Relaxed structures: amorphous SiO2/HfO2 with an oxide layer of 75% Pm and 25% Ga

Each slab has the added oxide between SiO2 below and HfO2 above. Learned potentials melted, quenched and relaxed it. DFT then relaxed only its middle, for up to 12 steps.

A slab (Ga2Hf24O108Pm6Si24), relaxed in r2SCAN:
164
Lattice="10.5 0 0 0 10.5 0 0 0 29" pbc="T T F"
O 8.869 8.301 5.208
O 10.175 5.834 5.329
O 0.759 0.532 5.465
O 0.396 3.266 5.511
O 6.502 7.397 5.455
O 6.655 10.052 5.458
O 6.299 2.237 5.594
O 8.28 4 5.609
O 0.887 8.255 5.769
Si 10.03 7.358 5.896
Si 7.415 8.677 5.852
Si 9.808 4.388 6.003
O 5.803 4.938 6.007
Si 6.811 3.659 6.201
Si 0.844 1.93 6.316
Si 6.358 0.833 6.439
Si 0.954 9.727 6.451
Si 6.037 6.415 6.65
O 2.39 1.992 6.879
O 2.43 9.941 7.119
O 4.859 0.7 7.155
O 7.738 0.859 7.338
O 4.779 7.23 7.292
O 10.222 1.77 7.515
O 9.678 7.114 7.459
O 7.6 8.695 7.494
O 10.159 9.803 7.473
Si 3.263 0.778 7.589
O 9.866 4.404 7.618
O 6.827 3.411 7.797
O 7.197 6.24 7.809
Si 9.21 0.554 7.984
Si 8.287 7.394 8.227
O 2.878 5.903 8.359
O 4.265 3.652 8.616
Si 3.914 7.117 8.635
O 2.937 8.336 8.988
Si 5.821 3.476 9.121
O 1.591 3.81 9.136
Si 0.072 4.431 9.067
O 3.123 0.989 9.168
Si 3.039 4.522 9.217
O 9.125 0.46 9.608
O 0.177 5.918 9.677
O 8.579 7.561 9.79
O 4.916 6.951 9.891
O 9.633 3.581 10.054
O 6.188 4.738 10.066
O 5.751 2.242 10.21
O 0.54 8.417 10.211
Si 2.15 8.396 10.389
Si 10.018 7.16 10.477
Si 2.521 0.776 10.627
O 3.615 4.836 10.731
O 0.945 1.092 10.836
Si 5.077 5.649 10.863
Si 9.863 0.676 11.037
O 2.687 9.754 11.062
O 2.531 7.208 11.404
O 3.436 1.688 11.626
Si 5.145 1.947 11.721
Si 9.539 3.486 11.671
O 9.262 1.909 11.896
O 9.747 6.818 12.002
O 9.58 9.98 12.112
O 5.904 0.649 12.27
O 8.336 4.302 12.305
O 5.541 6.013 12.332
O 0.423 4.015 12.423
O 5.045 3.147 12.817
Ga 2.576 7.542 13.133
Ga 10.434 5.647 13.23
Pm 7.328 9.749 13.196
Pm 6.702 4.615 13.644
O 2.504 9.377 13.606
Pm 2.581 2.879 13.709
O 1.036 7.004 13.992
Pm 0.082 10.033 14.174
O 3.573 6.672 14.422
O 5.198 8.991 14.358
O 8.84 8.556 14.508
O 8.533 0.796 14.554
Si 3.741 9.722 14.601
O 9.363 5.328 14.732
O 3.914 0.818 14.753
O 0.958 1.678 14.755
O 1.56 4.595 14.839
O 6.59 2.622 15.158
O 6.777 6.559 15.248
Si 7.752 1.577 15.723
Hf 8.863 6.953 15.743
Hf 5.043 7.311 15.697
Hf 1.969 6.254 15.783
O 3.23 8.867 15.944
O 3.519 3.18 16.055
Hf 4.981 1.838 16.166
Pm 0.211 3.25 16.204
O 6.773 0.516 16.506
O 0.347 7.426 16.473
O 8.627 2.419 16.787
O 3.928 5.95 16.812
O 8.779 9.01 17.299
O 8.565 5.885 17.402
O 5.303 8.435 17.408
O 1.583 4.921 17.472
O 4.415 0.455 17.552
O 1.568 10.249 17.641
Hf 3.604 4.197 17.912
Hf 3.358 9.182 17.943
O 5.316 2.917 18.035
Hf 0.095 8.8 18.137
Hf 6.955 9.443 18.054
O 0.178 2.388 18.445
O 2.086 7.725 18.49
O 2.969 2.433 19.015
Hf 1.383 1.085 19.21
Pm 8.549 2.923 19.216
Hf 4.735 1.396 19.307
Hf 1.254 5.973 19.261
Hf 8.272 6.358 19.277
O 7.16 7.962 19.3
O 6.577 0.343 19.442
O 10.158 7.337 19.372
O 7.144 4.714 19.689
O 10.086 4.797 19.724
O 3.075 5.084 19.654
O 10.397 10.204 19.662
O 3.289 10.329 19.704
O 1.471 1.016 21.356
O 4.974 1.012 21.355
O 8.479 1.016 21.36
O 1.474 6.267 21.368
O 4.976 6.262 21.365
O 8.482 6.264 21.364
O 4.979 8.985 21.55
O 1.478 3.74 21.564
O 4.974 3.736 21.554
O 8.479 3.739 21.559
O 1.478 8.987 21.556
O 8.483 8.987 21.553
Hf 6.727 4.853 21.845
Hf 3.229 10.102 21.835
Hf 6.73 10.103 21.839
Hf 10.23 10.106 21.842
Hf 3.227 4.854 21.851
Hf 10.228 4.856 21.852
Hf 1.476 2.264 22.946
Hf 4.975 2.264 22.941
Hf 8.477 2.267 22.946
Hf 4.98 7.518 22.945
Hf 8.481 7.519 22.946
Hf 1.479 7.521 22.951
O 3.224 0.971 23.307
O 6.726 0.972 23.312
O 10.226 0.974 23.316
O 3.229 6.225 23.322
O 6.732 6.223 23.316
O 10.228 6.226 23.326
O 3.228 3.413 23.378
O 6.723 3.413 23.369
O 10.226 3.415 23.378
O 3.232 8.668 23.369
O 6.73 8.665 23.367
O 10.23 8.67 23.374

A slab (Ga2Hf24O108Pm6Si24), relaxed in r2SCAN:
164
Lattice="10.5 0 0 0 10.5 0 0 0 29" pbc="T T F"
O 4.819 0.511 5.228
O 2.461 5.691 5.391
O 5.513 8.206 5.38
O 7.657 6.452 5.533
O 1.726 8.403 5.495
O 7.354 10.024 5.496
O 10.147 10.12 5.468
O 2.208 0.648 5.556
O 3.628 3.132 5.582
O 5.112 5.533 5.569
O 10.402 6.494 5.762
Si 5.764 9.775 5.823
Si 3.611 1.467 5.904
Si 3.704 4.766 5.994
Si 6.106 6.777 5.972
Si 1.471 6.856 6.029
Si 1.202 9.896 5.974
Si 8.765 9.824 6.312
Si 8.962 6.721 6.504
O 8.879 8.307 6.909
O 5.441 9.821 7.43
O 8.666 0.412 7.502
O 3.866 1.414 7.505
O 8.414 3.063 7.65
O 3.632 4.993 7.615
O 1.766 6.825 7.638
O 6.324 6.992 7.577
O 1.096 9.805 7.579
O 8.94 5.704 7.783
Si 5.03 0.634 8.322
Si 7.987 1.631 8.299
O 6.371 1.542 8.372
Si 3.048 6.274 8.46
Si 8.961 4.293 8.58
O 4.09 7.516 8.658
O 0.426 1.321 8.889
O 0.04 3.918 8.941
Si 5.638 7.153 9.023
Si 0.649 10.233 9.067
O 9.879 9.412 9.647
Si 0.686 2.666 9.708
O 4.67 0.234 9.807
O 8.442 1.515 9.871
O 2.481 5.835 9.912
O 5.648 5.765 9.887
O 8.23 4.447 9.967
O 6.246 8.244 10.038
O 2.215 2.742 10.112
O 1.759 10.053 10.262
O 9.498 6.945 10.595
O 4.404 3.597 10.672
Si 9.514 8.475 10.936
Si 5.125 4.938 11.149
O 10.425 2.668 11.157
Si 5.052 0.701 11.291
Si 9.01 1.828 11.353
Si 3.168 2.817 11.413
Si 2.572 6.417 11.409
O 6.202 1.779 11.538
O 2.814 8.024 11.467
Si 6.553 8.544 11.608
Pm 9.566 5.037 11.679
O 8.116 8.903 11.665
Si 1.776 9.27 11.68
O 3.703 1.338 11.869
O 4.005 5.835 11.987
O 5.538 9.828 12.035
O 0.258 8.73 12.058
O 8.218 3.019 12.155
O 9.305 0.585 12.268
O 6.133 4.445 12.329
O 1.289 5.997 12.28
Si 6.678 2.907 12.615
O 2.63 3.481 12.75
O 6.114 7.526 12.766
O 2.228 9.999 13.035
O 9.337 6.243 13.714
Pm 4.232 8.821 13.886
Pm 0.222 0.45 13.975
O 6.463 2.497 14.125
O 9.749 2.555 14.122
Pm 3.525 4.969 14.225
Hf 0.713 6.79 14.209
O 2.764 7.168 14.271
Pm 7.265 6.777 14.854
O 1.224 5.046 15.059
Ga 0.376 3.429 15.19
O 5.489 5.502 15.201
O 1.634 1.946 15.337
O 5.955 8.513 15.403
O 4.392 0.181 15.457
O 0.225 8.27 15.509
Pm 7.973 2.101 15.791
O 9.764 0.66 16.018
Hf 3.433 1.778 16.093
O 3.985 3.628 16.1
O 9.5 4.008 16.397
Ga 5.536 9.717 16.688
O 7.077 0.16 17.091
Hf 5.365 5.027 17.156
O 7.084 6.218 17.16
O 6.658 3.364 17.313
O 1.685 10.125 17.328
O 1.527 6.493 17.448
Hf 0.508 8.336 17.487
Hf 0.2 1.087 17.68
O 1.055 3.097 17.674
O 4.385 6.747 17.734
Hf 0.018 4.999 17.825
O 9.592 6.961 18.003
O 3.52 1.596 18.073
O 4.531 9.548 18.21
O 8.963 1.778 18.434
O 9.79 9.771 18.419
O 3.877 4.513 18.702
Hf 2.913 6.42 18.901
Hf 7.837 6.544 18.94
Hf 7.855 10.323 18.893
Hf 2.535 3.121 19.05
Hf 7.611 3.182 19.045
Hf 2.908 10.181 18.968
O 9.06 4.702 19.098
O 1.877 8.354 19.304
O 7.146 8.436 19.381
O 1.469 1.275 19.533
O 1.421 4.889 19.499
O 6.559 4.964 19.514
O 6.701 1.401 19.593
O 2.708 3.134 21.137
O 2.703 6.632 21.136
O 2.709 10.147 21.138
O 7.96 3.134 21.155
O 7.955 6.637 21.154
O 7.964 10.143 21.155
O 0.178 3.134 21.341
O 5.434 3.136 21.347
O 0.175 6.633 21.337
O 5.43 6.638 21.341
O 0.181 10.136 21.343
O 5.435 10.139 21.346
Hf 1.295 1.386 21.623
Hf 6.55 1.387 21.64
Hf 1.291 4.884 21.62
Hf 6.545 4.886 21.637
Hf 1.29 8.384 21.619
Hf 6.545 8.387 21.638
Hf 3.955 3.135 22.728
Hf 9.212 3.131 22.738
Hf 3.953 6.635 22.725
Hf 9.209 6.632 22.737
Hf 3.957 10.139 22.726
Hf 9.214 10.134 22.738
O 2.664 1.39 23.098
O 7.918 1.386 23.116
O 2.66 4.887 23.094
O 7.914 4.885 23.111
O 2.661 8.388 23.088
O 7.915 8.386 23.111
O 5.104 1.386 23.16
O 10.361 1.383 23.158
O 5.1 4.888 23.155
O 10.357 4.883 23.155
O 5.1 8.386 23.156
O 10.357 8.38 23.153

A slab (Ga2Hf24O108Pm6Si24), relaxed in r2SCAN:
164
Lattice="10.5 0 0 0 10.5 0 0 0 29" pbc="T T F"
O 3.032 5.545 5.188
O 1.016 7.548 5.223
O 3.666 2.724 5.265
O 10.329 9.98 5.414
O 8.821 7.913 5.49
O 4.324 0.111 5.65
O 6.169 8.656 5.613
O 1.853 0.997 5.796
O 9.912 2.078 5.91
O 6.963 6.157 5.853
Si 2.386 6.914 5.87
O 3.54 8.05 5.851
Si 10.304 8.427 5.892
Si 3.625 4.202 5.955
Si 3.38 1.358 6.117
Si 0.332 0.782 6.232
Si 7.364 7.682 6.157
Si 4.714 9.126 6.194
O 7.902 3.769 6.342
O 5.187 4.408 6.322
O 10.488 4.592 6.634
Si 6.7 4.818 6.699
Si 9.413 3.357 6.777
O 2.556 3.998 7.178
O 1.871 6.428 7.354
O 10.494 8.426 7.522
Si 1.29 4.928 7.59
O 3.558 1.579 7.724
O 0.295 0.471 7.835
O 7.48 7.823 7.756
O 4.841 9.188 7.796
O 9.469 2.91 8.338
O 6.757 5.049 8.311
Si 10.331 9.633 8.611
O 4.723 3.605 8.938
O 6.354 0.368 9.147
O 0.738 4.636 9.095
O 8.808 9.66 9.128
Si 3.746 2.317 9.184
Si 8.024 8.229 9.229
Si 5.485 9.488 9.222
Si 6.073 4.228 9.512
Si 10.013 3.689 9.671
O 0.894 9.362 9.797
O 6.94 2.905 9.931
O 2.33 2.403 9.953
O 9.072 7.285 10.041
O 6.577 8.47 9.959
O 4.138 9.511 10.102
Si 6.23 1.503 10.295
O 4.619 1.634 10.396
O 10.43 2.508 10.685
O 9.049 4.566 10.661
O 5.693 5.213 10.687
Si 1.391 2.134 11.276
Si 9.957 7.094 11.45
O 4.379 7.298 11.427
Si 1.044 9.522 11.404
Si 3.947 8.82 11.539
O 0.786 6.211 11.581
O 1.175 0.589 11.742
O 6.741 1.037 11.76
Si 4.788 5.822 11.9
O 10.276 8.638 11.99
O 2.417 8.906 12.001
Si 8.845 4.7 12.315
O 3.526 4.933 12.332
O 8.767 6.412 12.422
O 5.096 9.531 12.447
O 1.737 3.008 12.577
Ga 1.628 4.926 12.751
O 7.635 3.791 12.857
Si 5.867 0.357 12.999
O 5.854 5.898 13.082
O 10.114 4.401 13.287
Pm 6.965 7.898 13.368
O 4.927 1.362 13.771
Pm 8.447 1.864 13.939
O 7.091 10.34 13.93
Pm 5.403 3.775 14.157
O 10.361 0.692 14.445
O 1.712 5.308 14.584
O 5.312 8.26 14.788
Pm 1.168 2.597 15.239
O 3.402 3.196 15.344
O 7.796 6.992 15.297
O 6.767 2.415 15.496
O 9.315 3.069 15.641
O 5.026 5.465 15.623
Pm 10.062 5.809 15.593
O 0.527 8.063 15.654
Ga 3.207 4.957 15.794
Hf 10.377 10.009 16.025
Pm 5.351 0.574 16.147
Hf 6.012 7.219 16.213
O 0.967 0.921 16.933
O 0.773 4.245 16.872
O 3.326 9.271 16.931
O 8.766 10.48 16.933
O 2.97 6.188 17.097
O 6.301 9.218 17.095
Hf 8.03 2.815 17.169
Hf 1.935 7.876 17.17
O 7.677 4.734 17.547
O 6.824 1.357 17.958
O 0.291 6.526 17.968
O 4.059 1.054 18.061
O 5.585 6.898 18.21
O 0.479 9.117 18.164
O 3.918 3.962 18.279
O 9.604 2.558 18.532
Hf 7.414 10.027 18.546
Hf 0.397 4.3 18.782
O 8.246 7.823 18.833
Hf 0.335 0.868 18.91
Hf 3.793 9.62 18.881
Hf 3.875 5.888 18.997
Hf 7.266 5.965 19.083
O 2.846 7.805 19.061
O 1.565 2.571 19.178
Hf 3.509 2.424 19.316
Hf 10.134 7.704 19.385
O 2.163 0.038 19.667
O 2.033 5.135 19.698
O 9.224 5.35 19.666
O 5.634 9.923 19.655
O 9.217 10.245 19.661
O 5.636 5.031 19.769
O 0.339 1.22 21.28
O 3.846 1.222 21.275
O 7.349 1.216 21.284
O 0.335 6.468 21.281
O 3.844 6.467 21.277
O 7.341 6.467 21.28
O 0.339 3.943 21.469
O 3.842 3.946 21.47
O 7.34 3.939 21.47
O 0.344 9.195 21.472
O 3.847 9.197 21.46
O 7.349 9.192 21.472
Hf 2.09 5.064 21.762
Hf 5.593 5.064 21.764
Hf 9.089 5.062 21.762
Hf 2.096 10.315 21.758
Hf 5.6 10.315 21.759
Hf 9.096 10.315 21.77
Hf 0.342 2.479 22.861
Hf 3.844 2.48 22.859
Hf 7.342 2.478 22.865
Hf 0.34 7.729 22.861
Hf 3.843 7.732 22.854
Hf 7.342 7.727 22.862
O 2.098 1.191 23.226
O 5.594 1.191 23.228
O 9.097 1.19 23.241
O 2.091 6.443 23.227
O 5.594 6.441 23.233
O 9.091 6.438 23.233
O 2.091 3.632 23.289
O 5.591 3.632 23.294
O 9.09 3.631 23.29
O 2.097 8.882 23.283
O 5.591 8.883 23.284
O 9.093 8.88 23.297

A slab (Ga2Hf24O108Pm6Si24), relaxed in r2SCAN:
164
Lattice="10.5 0 0 0 10.5 0 0 0 29" pbc="T T F"
O 9.397 2.346 5.088
O 0.727 4.237 5.122
O 8.346 4.826 5.095
Si 9.644 3.925 5.49
O 1.41 1.772 5.558
O 10.32 10.194 5.579
O 6.551 6.678 5.702
O 3.377 3.662 5.766
Si 10.37 1.303 5.874
Si 1.814 3.294 5.968
O 2.364 9.515 6.083
Si 7.235 5.285 6.212
O 4.699 8.564 6.307
O 6.019 4.172 6.357
Si 0.819 9.331 6.534
O 4.219 6.012 6.627
Si 4.443 4.417 6.749
Si 5.361 7.169 6.694
O 0.429 7.787 6.862
O 9.6 4.135 7.077
Si 3.451 9.07 7.211
O 9.992 1.498 7.456
O 1.483 3.366 7.566
O 7.773 5.666 7.721
O 2.749 7.837 8.049
O 0.869 9.965 8.034
Si 0.24 4.218 8.195
Si 1.226 7.245 8.211
O 5.928 7.349 8.222
O 4.053 10.207 8.214
O 4.112 3.984 8.274
O 0.948 5.666 8.307
Si 7.425 6.945 8.644
O 8.21 8.358 8.61
Si 10.428 0.563 8.709
O 5.498 1.73 9.197
O 9.014 0.152 9.404
Si 4.88 0.251 9.475
O 10.239 3.733 9.62
O 1.014 1.186 9.749
O 0.792 7.774 9.694
O 6.262 9.9 9.692
Si 7.878 9.512 9.754
Si 3.914 4.076 9.882
O 7.783 2.938 9.989
O 7.647 6.339 10.117
O 2.888 2.908 10.321
Si 6.257 2.571 10.354
O 3.369 5.446 10.548
O 3.628 0.421 10.585
O 5.392 3.912 10.558
Si 2.322 1.441 10.672
Si 9.146 3.348 10.73
O 8.11 8.921 11.204
Si 0.825 7.839 11.316
Si 8.543 6.272 11.418
O 8.94 4.683 11.639
O 6.225 1.663 11.687
O 9.701 2.163 11.663
O 9.967 6.957 11.737
O 2.177 7.183 11.999
O 0.632 9.291 11.951
Si 3.297 5.973 12.107
O 1.713 1.463 12.215
O 4.783 6.58 12.531
O 7.623 6.511 12.735
Si 0.266 1.961 12.879
Si 6.68 1.828 13.229
O 2.876 4.855 13.169
Pm 8.921 9.291 13.201
O 7.713 3.036 13.508
Si 6.107 6.666 13.481
O 7.416 0.482 13.726
O 0.361 3.393 13.669
O 10.3 0.772 13.887
Pm 1.804 9.884 14.062
O 5.409 2.351 14.162
Pm 8.944 4.822 14.167
O 6.297 8.087 14.184
O 0.157 8.215 14.327
Ga 2.081 3.816 14.45
O 6.229 5.429 14.511
O 2.601 2.103 14.819
Ga 6.173 3.767 15.22
O 3.844 10.061 15.153
Pm 8.315 1.258 15.781
Hf 4.198 1.403 15.787
O 9.074 6.336 15.787
O 6.066 0.661 16.029
O 7.912 3.614 16.019
O 1.649 4.711 15.975
O 8.806 9.503 16.041
Pm 5.797 9.013 16.124
Hf 10.158 7.994 16.192
O 1.411 9.38 16.28
O 4.924 3.552 16.547
O 3.268 0.951 17.696
Pm 8.779 4.918 17.784
O 0.182 6.445 17.797
O 7.288 8.406 17.82
O 7.473 0.917 17.936
O 10.267 0.901 17.918
Hf 1.716 5.034 17.895
O 3.481 6.23 17.899
O 6.65 5.768 18.039
Hf 1.53 10.244 18.04
Hf 4.923 4.749 18.238
O 10.35 8.863 18.216
Hf 8.595 9.815 18.448
O 0.305 3.719 18.461
O 3.062 3.736 18.756
O 5.131 8.381 19.238
O 5.421 3.137 19.307
O 8.443 3.17 19.346
O 2.106 8.794 19.289
Hf 3.606 1.93 19.496
Hf 10.219 2.153 19.515
Hf 6.829 7.298 19.474
Hf 6.933 1.868 19.573
Hf 3.488 7.392 19.602
Hf 10.363 7.355 19.634
O 1.664 1.105 19.878
O 8.805 6.033 19.898
O 1.625 6.128 19.997
O 8.558 8.51 19.985
O 5.177 0.749 20.054
O 8.722 0.685 20.097
O 5.095 5.923 20.072
O 3.429 1.937 21.672
O 6.929 1.939 21.673
O 10.423 1.941 21.674
O 3.428 7.189 21.684
O 6.93 7.191 21.685
O 10.422 7.192 21.686
O 3.431 4.664 21.876
O 6.933 4.664 21.877
O 10.431 4.666 21.88
O 3.431 9.91 21.869
O 6.932 9.911 21.872
O 10.43 9.913 21.872
Hf 1.681 0.526 22.155
Hf 5.182 0.525 22.155
Hf 8.68 0.529 22.158
Hf 1.681 5.778 22.169
Hf 5.183 5.777 22.169
Hf 8.681 5.782 22.172
Hf 3.431 3.188 23.258
Hf 6.932 3.188 23.26
Hf 10.431 3.19 23.261
Hf 3.431 8.444 23.264
Hf 6.931 8.443 23.267
Hf 10.43 8.445 23.268
O 1.68 1.896 23.626
O 5.181 1.895 23.627
O 8.679 1.896 23.633
O 1.678 7.149 23.639
O 5.18 7.148 23.641
O 8.678 7.149 23.647
O 1.684 4.336 23.692
O 5.181 4.335 23.691
O 8.683 4.337 23.693
O 1.682 9.591 23.686
O 5.18 9.591 23.687
O 8.681 9.592 23.689

A slab (Ga2Hf24O108Pm6Si24), relaxed in r2SCAN:
164
Lattice="10.5 0 0 0 10.5 0 0 0 29" pbc="T T F"
O 9.19 0.723 5.172
O 6.332 1.3 5.152
O 3.861 0.31 5.315
O 1.359 10.039 5.398
O 3.289 8.157 5.579
O 3.444 5.372 5.731
Si 7.74 1.018 5.926
Si 10.483 0.13 6.043
Si 4.929 1.329 6.005
Si 2.856 9.693 5.961
O 4.402 2.863 6.085
Si 3.821 6.833 6.358
O 5.456 6.79 6.375
O 7.414 4.981 6.644
O 1.947 3.514 6.731
Si 3.469 4.04 6.681
O 8.003 7.577 6.741
O 7.447 10.14 6.708
O 0.426 1.409 6.913
O 7.867 2.301 6.912
O 9.841 3.925 6.879
O 9.927 9.384 6.917
Si 6.879 6.454 7.069
Si 0.567 2.962 7.305
Si 8.284 3.799 7.34
Si 8.409 9.022 7.346
O 5.157 0.792 7.539
O 3.045 9.826 7.591
O 3.082 6.84 7.836
O 3.98 4.497 8.186
O 5.314 8.679 8.359
Si 4.472 10.071 8.364
O 6.716 6.516 8.689
O 0.556 2.949 8.923
O 8.104 3.951 8.932
O 8.279 9.181 8.938
Si 3.38 5.821 9.024
O 10.312 0.232 9.401
Si 5.734 7.543 9.485
O 9.807 5.629 9.659
O 0.172 8.106 9.733
Si 0.725 1.529 9.784
O 1.925 5.844 9.776
O 4.466 0.07 9.92
O 2.217 1.016 9.864
Si 9.61 9.351 9.877
O 4.486 6.557 9.964
Si 8.541 4.801 10.241
Si 0.513 6.563 10.156
O 6.456 8.208 10.736
Si 3.55 1.103 10.81
O 8.045 1.268 10.855
O 3.836 2.67 11.041
O 0.251 1.88 11.293
O 7.69 5.698 11.266
O 9.013 3.705 11.438
O 9.014 9.412 11.421
Si 9.209 2.12 11.665
O 0.425 6.543 11.783
Si 8.035 0.083 12.019
Ga 6.995 7.197 12.142
O 3.416 0.571 12.362
O 2.7 5.569 12.773
O 8.936 1.192 13.027
Si 1.528 6.708 12.972
O 6.821 10.204 12.969
Pm 3.147 3.078 13.082
O 5.404 7.502 13.051
O 5.037 4.514 13.319
O 2.323 8.079 13.268
O 0.779 3.715 13.496
Pm 9.237 5.056 13.507
Ga 4.243 6.178 13.555
Pm 4.235 9.426 13.743
O 7.894 6.93 13.752
O 7.543 3.478 14.041
O 0.576 6.46 14.271
Si 6.001 3.766 14.431
O 5.333 2.287 14.617
Pm 7.322 1.034 14.916
Si 0.829 3.532 15.113
O 4.098 7.154 15.123
O 1.051 1.87 15.158
Pm 6.503 7.262 15.507
O 9.881 4.133 15.632
O 5.87 9.651 15.577
O 2.052 9.891 15.639
O 2.19 4.23 15.683
O 5.94 4.822 15.675
O 9.755 10.332 15.659
Si 0.772 0.419 15.786
Pm 1.921 7.377 15.798
O 7.589 0.582 17.291
O 7.671 5.911 17.306
O 0.779 0.619 17.446
O 0.783 5.913 17.366
O 7.651 8.523 17.398
O 4.124 0.537 17.523
O 7.67 3.336 17.506
O 4.111 5.801 17.508
O 4.044 8.509 17.542
O 0.695 8.566 17.547
O 4.202 3.296 17.587
O 0.657 3.339 17.675
Hf 9.409 4.558 17.688
Hf 9.307 9.829 17.721
Hf 5.818 9.87 17.715
Hf 2.463 4.527 17.79
Hf 5.876 4.582 17.752
Hf 2.488 9.882 17.95
Hf 7.643 1.973 19.004
Hf 0.655 7.153 19.049
Hf 7.677 7.181 18.998
O 9.39 0.79 19.115
Hf 4.188 1.944 19.056
Hf 0.654 1.976 19.099
Hf 4.149 7.142 19.058
O 5.949 0.807 19.211
O 5.951 6.046 19.209
O 9.42 6.025 19.165
O 2.383 6.04 19.299
O 2.392 0.811 19.362
O 5.92 8.583 19.403
O 9.363 8.58 19.427
O 2.43 3.315 19.499
O 5.943 3.324 19.482
O 9.38 3.326 19.469
O 2.403 8.574 19.525
O 0.661 2.184 21.158
O 4.157 2.185 21.16
O 7.66 2.184 21.159
O 0.661 7.435 21.163
O 4.158 7.434 21.163
O 7.657 7.436 21.163
O 0.658 4.706 21.351
O 4.159 4.707 21.356
O 7.659 4.707 21.354
O 0.658 9.956 21.354
O 4.162 9.959 21.352
O 7.658 9.956 21.357
Hf 2.408 3.589 21.644
Hf 5.908 3.59 21.644
Hf 9.409 3.588 21.643
Hf 2.41 8.839 21.647
Hf 5.907 8.838 21.649
Hf 9.409 8.838 21.648
Hf 0.659 0.923 22.74
Hf 4.16 0.923 22.741
Hf 7.659 0.922 22.742
Hf 0.659 6.172 22.741
Hf 4.158 6.173 22.745
Hf 7.659 6.173 22.742
O 2.407 2.213 23.116
O 5.91 2.207 23.111
O 9.409 2.208 23.112
O 2.409 7.463 23.119
O 5.906 7.458 23.119
O 9.409 7.46 23.117
O 2.406 5.021 23.17
O 5.91 5.017 23.173
O 9.409 5.019 23.171
O 2.41 10.273 23.169
O 5.908 10.267 23.178
O 9.409 10.269 23.174

A slab (Ga2Hf24O108Pm6Si24), relaxed in r2SCAN:
164
Lattice="10.5 0 0 0 10.5 0 0 0 29" pbc="T T F"
O 3.067 4.83 5.158
O 4.667 7.1 5.227
O 5.625 4.54 5.278
O 2.52 8.545 5.354
O 5.421 1.825 5.539
O 1.335 2.779 5.568
O 0.708 10.421 5.611
Si 4.436 5.567 5.672
O 0.04 7.7 5.688
O 4.965 9.688 5.671
O 9.241 5.176 5.799
O 7.597 3.036 6.037
Si 4.02 8.399 5.963
O 3.071 0.876 6.06
Si 5.995 3.208 6.143
Si 1.106 8.886 6.071
Si 1.522 1.25 6.174
Si 2.011 4.146 6.2
Si 4.64 0.647 6.305
Si 10.241 6.297 6.466
O 1.077 5.396 6.654
Si 8.636 4.002 6.768
O 4.352 5.691 7.293
O 9.753 3.099 7.509
O 2.792 3.655 7.554
O 3.855 8.33 7.592
O 1.115 1.322 7.719
O 5.402 3.393 7.668
O 1.316 8.785 7.698
O 5.012 0.699 7.889
O 7.817 4.798 7.924
O 9.558 6.74 7.886
Si 4.153 4.334 8.152
Si 10.461 2.067 8.527
Si 2.661 8.774 8.615
Si 8.626 5.834 8.854
O 9.302 1.083 9.038
O 3.039 10.206 9.278
Si 4.515 0.398 9.392
O 7.647 6.841 9.604
O 4.117 4.703 9.703
O 0.573 2.822 9.849
O 2.5 7.682 9.806
O 9.495 4.988 9.953
O 8.269 9.438 10.07
O 5.497 9.861 10.145
O 4.429 1.712 10.339
Si 9.263 0.188 10.427
O 1.588 5.105 10.428
Si 0.239 4.242 10.609
Si 7.977 7.993 10.691
O 0.29 10.256 10.731
Si 3.1 4.822 10.946
Si 2.754 7.608 11.395
O 9.312 7.551 11.483
O 6.613 7.989 11.581
Si 5.449 9.118 11.576
O 8.741 1.091 11.661
O 3.223 3.479 11.796
O 3.92 8.615 11.807
Si 4.266 2.147 11.919
O 3.39 6.142 11.871
Pm 1.118 1.393 11.951
O 0.118 3.763 12.16
O 1.427 7.809 12.29
Si 10.359 7.539 12.705
O 3.249 1.197 12.754
O 5.747 10.048 12.844
O 5.482 2.519 12.871
O 10.222 6.065 13.32
Si 0.055 4.519 13.719
O 0.075 1.023 13.766
O 9.962 8.634 13.815
Pm 8.409 1.53 13.867
O 9.182 3.835 14.334
O 1.541 4.527 14.35
Si 5.724 9.389 14.363
O 5.049 7.929 14.495
Pm 3.499 6.267 14.705
O 7.315 9.496 14.742
Pm 4.121 2.429 14.854
O 4.943 4.768 14.984
Ga 8.607 8.254 15.046
O 4.836 10.468 15.194
Pm 0.518 10.292 15.573
Pm 7.187 4.563 15.67
O 8.376 6.574 15.692
O 6.103 2.391 15.879
O 2.483 0.983 16.05
O 9.256 1.254 16.03
O 2.352 8.403 16.339
Ga 3.632 9.851 16.421
O 9.653 8.655 16.508
O 3.874 3.218 17.525
O 7.756 3.272 17.62
O 0.504 5.838 17.641
Hf 9.184 7.032 17.647
O 4.699 8.791 17.619
Hf 5.834 2.042 17.831
O 0.515 3.032 17.758
O 7.216 5.786 17.762
O 3.912 6.158 17.799
O 0.602 0.495 17.854
O 4.136 0.71 17.877
O 7.397 0.712 17.927
Hf 9.279 1.799 17.899
Hf 2.265 1.947 18.032
Hf 2.014 7.192 18.089
Hf 5.803 7.26 18.373
O 7.673 8.241 18.357
O 0.146 8.091 18.749
Hf 3.952 4.581 19.205
O 5.747 3.459 19.296
Hf 0.458 4.475 19.272
Hf 7.594 4.476 19.344
O 2.479 8.723 19.317
Hf 0.68 9.835 19.443
Hf 4.165 9.864 19.408
Hf 7.381 9.918 19.418
O 2.279 3.435 19.516
O 9.275 3.292 19.611
O 9.191 5.884 19.648
O 9.272 0.341 19.727
O 2.318 0.717 19.796
O 2.191 5.942 19.767
O 5.766 0.71 19.853
O 5.665 5.912 19.858
O 5.722 8.617 19.886
O 0.504 4.756 21.484
O 4.001 4.754 21.485
O 7.501 4.755 21.483
O 0.503 10.006 21.482
O 4.002 10.004 21.483
O 7.503 10.005 21.481
O 0.504 2.033 21.677
O 4.004 2.032 21.678
O 7.503 2.032 21.676
O 0.504 7.282 21.677
O 4.003 7.281 21.68
O 7.504 7.281 21.676
Hf 2.253 0.919 21.967
Hf 5.752 0.919 21.966
Hf 9.254 0.919 21.965
Hf 2.252 6.168 21.969
Hf 5.753 6.168 21.968
Hf 9.254 6.168 21.968
Hf 0.504 3.504 23.066
Hf 4.003 3.504 23.068
Hf 7.503 3.504 23.067
Hf 0.503 8.755 23.067
Hf 4.004 8.754 23.068
Hf 7.504 8.754 23.064
O 2.25 4.799 23.444
O 5.753 4.8 23.443
O 9.253 4.798 23.44
O 2.251 10.049 23.441
O 5.754 10.05 23.44
O 9.252 10.048 23.438
O 2.254 2.357 23.491
O 5.753 2.358 23.491
O 9.253 2.357 23.49
O 2.253 7.608 23.493
O 5.755 7.609 23.49
O 9.253 7.607 23.492
